Relaxed surfaces of CsTe (Pbam)

Miller indices refer to the conventional cell with roughly a = 11.6 Å, b = 6.2 Å, c = 5.0 Å. A slab's termination, or an adsorbate's site, needn't be the most stable one. Unless it was free, the lattice is the bulk crystal's, which may come from another functional.

A (100) slab (4 Cs and 4 Te atoms), relaxed in r2SCAN+rVV10:
8
Lattice="4.9927 0 0 0 6.0753 0 0 0 25.3313" pbc="T T F"
Cs 2.496 1.056 8.167
Te 0 3.85 8.657
Te 0 2.186 10.906
Cs 2.496 5.059 11.358
Cs 2.496 2.021 13.974
Te 0 5.224 14.426
Te 0 0.812 16.674
Cs 2.496 4.093 17.164

A (301) slab (16 Cs and 16 Te atoms), relaxed in r2SCAN+rVV10:
32
Lattice="6.0753 0 0 0 18.9075 0 0 0 28.8283" pbc="T T F"
Te 5.274 18.401 8.238
Cs 3.717 2.748 8.745
Cs 1.995 16.172 9.131
Te 3.763 6.772 9.683
Te 0.7 0.883 10.128
Cs 5.316 10.078 10.228
Cs 0.947 4.629 10.954
Te 5.369 14.18 11.111
Te 2.265 8.235 11.528
Cs 4.065 17.843 11.863
Cs 2.102 11.983 12.498
Te 3.89 2.831 12.747
Te 0.901 15.594 12.915
Cs 5.025 6.49 13.402
Cs 1.081 0.523 13.96
Te 5.243 10.318 14.273
Te 2.206 4.2 14.555
Cs 4.119 13.995 14.869
Cs 1.987 8.028 15.426
Te 3.939 17.832 15.913
Te 0.853 11.688 16.081
Cs 5.14 2.536 16.33
Cs 1.028 15.582 16.966
Te 5.303 6.283 17.3
Te 2.332 0.339 17.717
Cs 3.985 9.889 17.874
Cs 2.278 4.441 18.6
Te 3.738 13.635 18.7
Te 0.725 7.746 19.145
Cs 5.032 17.254 19.697
Cs 0.68 11.771 20.084
Te 2.237 15.024 20.591

A (201) slab (12 Cs and 12 Te atoms), relaxed in r2SCAN+rVV10:
24
Lattice="6.0753 0 0 0 15.2596 0 0 0 25.624" pbc="T T F"
Cs 5.311 1.395 8.153
Cs 3.802 9.025 8.153
Te 5.343 5.649 8.289
Te 3.769 13.279 8.289
Te 0.771 7.461 9.795
Te 2.267 15.09 9.795
Cs 2.086 3.776 9.928
Cs 0.951 11.406 9.928
Cs 4.07 6.117 11.973
Cs 5.043 13.746 11.973
Te 5.24 2.417 12.064
Te 3.873 10.046 12.064
Te 0.835 4.118 13.56
Te 2.202 11.747 13.56
Cs 2.005 0.418 13.651
Cs 1.032 8.047 13.651
Cs 3.989 2.758 15.696
Cs 5.124 10.388 15.696
Te 3.808 6.703 15.829
Te 5.305 14.333 15.829
Te 0.732 0.885 17.335
Te 2.306 8.515 17.335
Cs 0.764 5.139 17.471
Cs 2.274 12.769 17.471

A (110) slab (12 Cs and 12 Te atoms), relaxed in r2SCAN+rVV10:
24
Lattice="4.9927 0 0 0 13.0406 0 0 0 32.2211" pbc="T T F"
Cs 2.496 3.694 8.443
Te 0 10.751 9.509
Cs 2.496 8.032 9.633
Te 0 2.315 10.634
Te 0 5.117 10.872
Cs 2.496 12.546 11.62
Te 0 9.539 12.024
Cs 2.496 3.229 13.383
Cs 2.496 6.978 13.566
Te 0 0.619 14.854
Cs 2.496 10.721 14.972
Te 0 5.134 15.899
Te 0 7.907 16.323
Cs 2.496 2.32 17.25
Te 0 12.422 17.367
Cs 2.496 6.062 18.655
Cs 2.496 9.812 18.838
Te 0 3.502 20.197
Cs 2.496 0.494 20.601
Te 0 7.923 21.349
Te 0 10.725 21.587
Cs 2.496 5.009 22.588
Te 0 2.289 22.712
Cs 2.496 9.347 23.778
